Relaxed point defects in SiC (P63)

Each is one defect in a periodic cell, named by the atoms that it adds and removes. Nearby atoms may have rearranged, and its site needn't be the most stable one. Unless it was free, the lattice is the bulk crystal's, which may come from another functional.

One Si vacancy (C76Si75), relaxed in r2SCAN:
151
Lattice="0 0 -10.1798 6.713 -11.6272 0 -13.4259 0 0" pbc="T T T"
Si -3.112 -11.209 -10.175
Si 2.122 -10.628 -10.166
Si -3.523 -8.154 -10.174
Si 1.772 -7.533 -10.168
Si -6.347 -6.942 -10.16
Si -1.058 -6.325 -10.177
Si -9.204 -5.701 -10.165
Si -3.887 -5.104 -10.177
Si 1.413 -4.488 -10.175
Si -1.438 -3.327 -10.174
Si -9.541 -2.647 -10.174
Si -4.247 -2.053 -10.175
Si -7.063 -0.826 -10.178
Si -4.987 -11.423 -8.389
Si 5.666 -10.216 -8.4
Si -0.693 -1.592 -8.39
C -3.12 -11.211 -8.267
C 2.112 -10.609 -8.274
C -0.703 -9.38 -8.271
C -3.52 -8.157 -8.275
C 1.766 -7.545 -8.268
C -6.357 -6.926 -8.27
C -1.056 -6.326 -8.269
C -9.19 -5.703 -8.264
C -3.887 -5.103 -8.268
C 1.41 -4.496 -8.275
C -6.713 -3.877 -8.27
C -1.435 -3.318 -8.266
C -9.53 -2.646 -8.275
C -4.242 -2.054 -8.276
C -7.062 -0.822 -8.269
C 4.594 -8.76 -8.06
C -6.021 -10.026 -7.736
C -12.387 -1.398 -7.74
C -1.732 -0.198 -7.735
Si 0.345 -10.813 -7.636
Si -2.468 -9.584 -7.631
Si 2.806 -8.982 -7.637
Si -5.273 -8.312 -7.629
Si -0.001 -7.752 -7.636
Si -8.113 -7.117 -7.633
Si -2.82 -6.524 -7.633
Si 2.474 -5.919 -7.629
Si -5.65 -5.297 -7.632
Si -0.352 -4.695 -7.629
Si -8.475 -4.075 -7.632
Si -3.18 -3.473 -7.63
Si -11.271 -2.902 -7.631
Si -6.008 -2.249 -7.633
Si -8.829 -1.019 -7.63
Si -3.588 -0.42 -7.631
Si -6.025 -10.03 -5.845
Si -12.391 -1.393 -5.846
Si -1.728 -0.197 -5.845
C 0.345 -10.81 -5.727
C -2.47 -9.575 -5.731
C 2.809 -8.978 -5.725
C -5.275 -8.309 -5.721
C -0.002 -7.75 -5.728
C -8.12 -7.119 -5.722
C -2.822 -6.523 -5.724
C 2.472 -5.917 -5.725
C -5.653 -5.297 -5.725
C -0.345 -4.698 -5.73
C -8.477 -4.074 -5.725
C -3.189 -3.469 -5.73
C -11.272 -2.9 -5.723
C -6.008 -2.248 -5.725
C -8.828 -1.026 -5.73
C -3.592 -0.418 -5.723
C -4.982 -11.425 -5.193
C 5.672 -10.225 -5.184
C -0.693 -1.598 -5.193
Si -3.121 -11.21 -5.087
Si 2.111 -10.613 -5.09
Si -0.704 -9.379 -5.089
Si 4.557 -8.72 -5.089
Si -3.53 -8.154 -5.085
Si 1.758 -7.542 -5.092
Si -6.355 -6.928 -5.087
Si -1.058 -6.326 -5.088
Si -9.191 -5.698 -5.09
Si -3.891 -5.102 -5.088
Si 1.415 -4.489 -5.085
Si -6.714 -3.875 -5.089
Si -1.437 -3.317 -5.087
Si -9.537 -2.65 -5.085
Si -4.244 -2.044 -5.086
Si -7.062 -0.819 -5.089
Si -4.986 -11.426 -3.301
Si 5.673 -10.228 -3.289
Si -0.692 -1.595 -3.302
C -3.122 -11.21 -3.178
C 2.111 -10.605 -3.198
C -0.704 -9.379 -3.18
C 4.556 -8.724 -3.166
C -3.521 -8.157 -3.186
C 1.76 -7.541 -3.19
C -6.366 -6.927 -3.193
C -1.057 -6.326 -3.18
C -9.193 -5.7 -3.186
C -3.891 -5.103 -3.179
C 1.408 -4.494 -3.185
C -6.716 -3.877 -3.179
C -1.437 -3.317 -3.178
C -9.531 -2.646 -3.186
C -4.245 -2.055 -3.187
C -7.062 -0.819 -3.18
C -1.738 -0.202 -2.651
C -6.018 -10.023 -2.65
Si 2.817 -8.974 -2.552
C -12.389 -1.396 -2.648
Si -3.599 -0.417 -2.55
Si 0.349 -10.81 -2.546
Si -2.468 -9.584 -2.541
Si -5.276 -8.302 -2.547
Si 0.003 -7.75 -2.545
Si -8.133 -7.131 -2.545
Si -2.82 -6.523 -2.544
Si 2.473 -5.92 -2.546
Si -5.657 -5.302 -2.543
Si -0.353 -4.695 -2.541
Si -8.479 -4.079 -2.542
Si -3.183 -3.474 -2.541
Si -11.271 -2.901 -2.542
Si -6.011 -2.25 -2.544
Si -8.829 -1.018 -2.542
Si -6.001 -10.022 -0.764
Si -12.391 -1.394 -0.756
Si -1.744 -0.225 -0.765
C 2.632 -9.004 -0.704
C -8.053 -6.957 -0.692
C 0.343 -10.819 -0.635
C -2.466 -9.575 -0.641
C -5.267 -8.307 -0.635
C -0.003 -7.747 -0.635
C -2.82 -6.524 -0.634
C 2.47 -5.914 -0.635
C -5.649 -5.299 -0.633
C -0.345 -4.7 -0.641
C -8.482 -4.068 -0.632
C -3.189 -3.473 -0.641
C -11.274 -2.899 -0.632
C -6.01 -2.253 -0.635
C -8.827 -1.026 -0.642
C -3.599 -0.43 -0.638
C -4.972 -11.429 -0.104
C -0.693 -1.612 -0.104
C 5.764 -10.363 -0.047
Si -0.698 -9.38 0
Si -6.717 -3.88 0
